Relaxed structures: P63mc BeO(10-10) on P-3m1 CaMg2N2(10-11)

4 cells of BeO(10-10) on 2 of CaMg2N2(10-11), with [2-423] along [2-1-1-3]; the film is strained by +3.3% and −1.7% in the plane and −0.5% along its normal. The learned potential PET-MAD placed the film on the substrate, for up to three pairs of terminations. DFT then relaxed up to 6 Å on each side of the interface, with the rest of the substrate held and the rest of the film rigid, and the same atoms of each slab alone.

The interface (56 Be, 14 Ca, 28 Mg, 28 N and 56 O atoms), relaxed in r2SCAN+rVV10:
182
Lattice="1.7616 6.768 0 -7.0463 0 0 0 0 48" pbc="T T F"
Mg -3.527 2.345 6.879
Mg -0.004 2.345 6.879
N -5.287 3.3 7.415
N -1.764 3.3 7.415
Ca -3.519 5.347 7.518
Ca 0.004 5.347 7.518
N -3.526 0.382 7.85
N -0.003 0.382 7.85
Mg -5.288 1.321 8.508
Mg -1.765 1.321 8.508
Mg -5.285 3.795 9.464
Mg -1.762 3.795 9.464
N -3.523 4.746 10.13
N 0 4.746 10.13
Ca -5.285 6.635 10.332
Ca -1.762 6.635 10.332
N -5.285 1.786 10.544
N -1.762 1.786 10.544
Mg -3.524 2.745 11.163
Mg 0 2.745 11.163
Mg -3.523 5.176 12.21
Mg 0 5.176 12.21
N -5.285 6.132 12.866
N -1.762 6.132 12.866
Ca -5.285 1.266 13.045
Ca -1.762 1.266 13.045
N -3.523 3.167 13.224
N 0 3.167 13.224
Mg -5.285 4.124 13.88
Mg -1.762 4.124 13.88
Mg -5.285 6.551 14.933
Mg -1.762 6.551 14.933
N -5.285 0.74 15.589
N -1.762 0.74 15.589
Ca -3.523 2.641 15.768
Ca 0 2.641 15.768
N -5.285 4.543 15.947
N -1.762 4.543 15.947
Mg -3.523 5.5 16.604
Mg 0 5.5 16.604
Mg -5.285 1.159 17.657
Mg -1.762 1.159 17.657
N -3.523 2.115 18.313
N 0 2.115 18.313
Ca -5.285 4.017 18.492
Ca -1.762 4.017 18.492
N -3.523 5.918 18.671
N 0 5.918 18.671
Mg -3.523 0.107 19.327
Mg 0 0.107 19.327
Mg -3.515 2.527 20.367
Mg -0.012 2.533 20.395
N -5.279 3.493 20.916
N -1.77 3.469 21.082
Ca -3.486 5.386 21.186
Ca -0.017 5.43 21.21
N -3.494 0.508 21.396
N -0.037 0.53 21.45
Mg -5.26 1.41 22.036
Mg -1.801 1.505 22.117
Mg -5.255 3.918 22.896
Mg -1.756 3.983 23.139
N -3.555 4.973 23.604
N 0.073 4.844 23.689
N -5.175 1.939 23.989
Ca -5.278 6.608 23.969
Ca -1.827 6.672 24.149
N -1.826 2.173 24.4
Mg 0.206 2.87 24.619
Mg -3.711 3.186 24.772
Be -1.843 1.839 25.969
O -1.452 0.5 26.584
O -4.224 3.932 26.631
O -2.01 5.69 26.609
O 0.553 2.344 26.667
Be -4.718 0.071 26.917
Be -5.149 5.125 26.887
Be -0.31 3.538 27.027
Be -5.001 2.653 27.329
O -1.766 3.116 27.281
Be -2.768 4.392 27.272
Be -0.589 6.157 27.284
Be -0.149 0.996 27.35
O -4.112 1.373 27.385
O 0.437 4.834 27.41
O -4.433 6.459 27.351
Be -3.664 1.022 28.885
O -0.467 1.403 28.932
Be -1.513 2.658 28.894
O -3.103 4.788 28.917
O -0.903 6.496 28.923
O -5.318 3.112 28.951
Be 0.738 4.392 29.002
Be -4.099 6.069 28.982
Be -1.269 0.169 29.679
O -5.098 0.556 29.685
Be -6.098 1.852 29.688
O -2.891 2.257 29.663
Be -3.894 3.541 29.676
O -0.698 3.94 29.66
Be -1.695 5.248 29.669
O -5.527 5.645 29.687
Be -4.778 0.159 31.232
O -1.57 0.562 31.246
Be -2.576 1.851 31.232
O -6.415 2.254 31.246
Be -0.374 3.543 31.232
O -4.213 3.946 31.246
Be -5.218 5.235 31.232
O -2.011 5.638 31.246
Be -0.153 1.004 32.002
O -3.992 1.408 31.989
Be -4.998 2.696 32.002
O -1.79 3.1 31.989
Be -2.796 4.388 32.002
O 0.412 4.792 31.989
Be -0.594 6.08 32.002
O -4.432 6.484 31.989
Be -3.677 1.005 33.548
Be -1.475 2.697 33.548
Be 0.727 4.389 33.548
Be -4.117 6.081 33.548
O -0.469 1.408 33.562
O -5.314 3.1 33.562
O -3.112 4.792 33.562
O -0.91 6.484 33.562
Be -1.254 0.159 34.319
O -5.093 0.562 34.305
Be -6.099 1.85 34.319
O -2.891 2.254 34.305
Be -3.897 3.542 34.319
O -0.689 3.946 34.305
Be -1.695 5.234 34.319
O -5.533 5.638 34.305
Be -4.778 0.159 35.865
O -1.57 0.562 35.878
Be -2.576 1.851 35.865
O -6.415 2.254 35.878
Be -0.374 3.543 35.865
O -4.213 3.946 35.878
Be -5.218 5.235 35.865
O -2.011 5.638 35.878
Be -0.153 1.004 36.635
O -3.992 1.408 36.621
Be -4.998 2.696 36.635
O -1.79 3.1 36.621
Be -2.796 4.388 36.635
O 0.412 4.792 36.621
Be -0.594 6.08 36.635
O -4.432 6.484 36.621
Be -3.684 1.013 38.188
O -0.471 1.412 38.195
Be -1.482 2.705 38.188
O -5.316 3.104 38.195
Be 0.72 4.397 38.188
O -3.114 4.796 38.195
Be -4.124 6.089 38.188
O -0.912 6.488 38.195
Be -1.248 0.149 38.902
O -5.096 0.567 38.918
Be -6.092 1.841 38.902
O -2.894 2.259 38.918
Be -3.89 3.533 38.902
O -0.692 3.951 38.918
Be -1.688 5.225 38.902
O -5.536 5.643 38.918
O -1.572 0.568 40.526
O -6.416 2.26 40.526
O -4.214 3.952 40.526
O -2.012 5.644 40.526
Be -4.79 0.173 40.58
Be -2.588 1.865 40.58
Be -0.386 3.557 40.58
Be -5.23 5.249 40.58
Be -0.078 0.907 40.981
Be -4.922 2.599 40.981
Be -2.72 4.291 40.981
Be -0.518 5.983 40.981
O -4.007 1.429 41.192
O -1.805 3.121 41.192
O 0.397 4.813 41.192
O -4.448 6.505 41.192

The strained slab of P63mc BeO(10-10) alone (56 Be and 56 O atoms), relaxed in r2SCAN+rVV10:
112
Lattice="1.7616 6.768 0 -7.0463 0 0 0 0 28" pbc="T T F"
O -1.57 0.553 6.731
O -6.415 2.245 6.731
O -4.213 3.937 6.731
O -2.011 5.629 6.731
Be -4.685 0.029 6.936
Be -2.483 1.721 6.936
Be -0.281 3.413 6.936
Be -5.126 5.105 6.936
Be -0.151 0.988 7.337
Be -4.995 2.68 7.337
Be -2.793 4.372 7.337
Be -0.591 6.064 7.337
O -3.977 1.382 7.397
O -1.775 3.074 7.397
O 0.427 4.766 7.397
O -4.418 6.458 7.397
Be -3.656 0.968 9.024
O -0.458 1.384 9.011
Be -1.454 2.66 9.024
O -5.302 3.076 9.011
Be 0.748 4.352 9.024
O -3.1 4.768 9.011
Be -4.097 6.044 9.024
O -0.898 6.46 9.011
Be -1.249 0.14 9.74
O -5.079 0.536 9.735
Be -6.093 1.832 9.74
O -2.877 2.228 9.735
Be -3.892 3.524 9.74
O -0.675 3.92 9.735
Be -1.689 5.216 9.74
O -5.52 5.612 9.735
Be -4.763 0.13 11.299
O -1.555 0.533 11.313
Be -2.561 1.822 11.299
O -6.4 2.225 11.313
Be -0.359 3.514 11.299
O -4.198 3.917 11.313
Be -5.203 5.206 11.299
O -1.996 5.609 11.313
Be -0.138 0.975 12.069
O -3.977 1.379 12.055
Be -4.983 2.667 12.069
O -1.775 3.071 12.055
Be -2.781 4.359 12.069
O 0.427 4.763 12.055
Be -0.579 6.051 12.069
O -4.417 6.455 12.055
Be -3.662 0.976 13.615
O -0.454 1.379 13.629
Be -1.46 2.668 13.615
O -5.299 3.071 13.629
Be 0.742 4.36 13.615
O -3.097 4.763 13.629
Be -4.102 6.052 13.615
O -0.895 6.455 13.629
Be -1.239 0.129 14.385
O -5.078 0.533 14.371
Be -6.084 1.821 14.385
O -2.876 2.225 14.371
Be -3.882 3.513 14.385
O -0.674 3.917 14.371
Be -1.68 5.205 14.385
O -5.518 5.609 14.371
Be -4.763 0.13 15.931
O -1.555 0.533 15.945
Be -2.561 1.822 15.931
O -6.4 2.225 15.945
Be -0.359 3.514 15.931
O -4.198 3.917 15.945
Be -5.203 5.206 15.931
O -1.996 5.609 15.945
Be -0.138 0.975 16.701
O -3.977 1.379 16.688
Be -4.983 2.667 16.701
O -1.775 3.071 16.688
Be -2.781 4.359 16.701
O 0.427 4.763 16.688
Be -0.579 6.051 16.701
O -4.417 6.455 16.688
Be -3.669 0.984 18.254
O -0.456 1.383 18.262
Be -1.467 2.676 18.254
O -5.301 3.075 18.262
Be 0.735 4.368 18.254
O -3.099 4.767 18.262
Be -4.109 6.06 18.254
O -0.897 6.459 18.262
Be -1.233 0.12 18.969
O -5.081 0.538 18.984
Be -6.077 1.812 18.969
O -2.879 2.23 18.984
Be -3.875 3.504 18.969
O -0.677 3.922 18.984
Be -1.673 5.196 18.969
O -5.521 5.614 18.984
Be -4.775 0.144 20.646
O -1.557 0.539 20.593
Be -2.573 1.836 20.646
O -6.401 2.231 20.593
Be -0.371 3.528 20.646
O -4.199 3.923 20.593
Be -5.215 5.22 20.646
O -1.997 5.615 20.593
Be -0.063 0.878 21.048
Be -4.907 2.57 21.048
Be -2.705 4.262 21.048
Be -0.503 5.954 21.048
O -3.992 1.4 21.259
O -1.79 3.092 21.259
O 0.412 4.784 21.259
O -4.433 6.476 21.259
